Relaxed point defects in MgTiPt2Sb2 (I-42d)

Each is one defect in a periodic cell, named by the atoms that it adds and removes. Nearby atoms may have rearranged, and its site needn't be the most stable one. Unless it was free, the lattice is the bulk crystal's, which may come from another functional.

One interstitial H atom (HMg2Pt4Sb4Ti2), relaxed in r2SCAN+rVV10 with the lattice free:
13
Lattice="-6.2438 0.0308 -0.037 3.1436 3.1283 6.2947 12.5002 12.4536 12.6559" pbc="T T T"
Sb -3.106 3.144 3.152
Mg -3.068 3.175 6.229
Sb 0.047 3.188 6.211
Sb 3.181 6.245 6.393
Pt -1.405 4.722 7.836
Mg 3.189 6.279 9.437
Pt 4.786 7.907 10.981
Pt 7.799 10.843 11.012
H 10.547 10.531 11.5
Ti 9.546 9.521 12.492
Pt 10.895 10.99 14.251
Sb 6.308 12.521 15.697
Ti 9.429 12.527 15.763
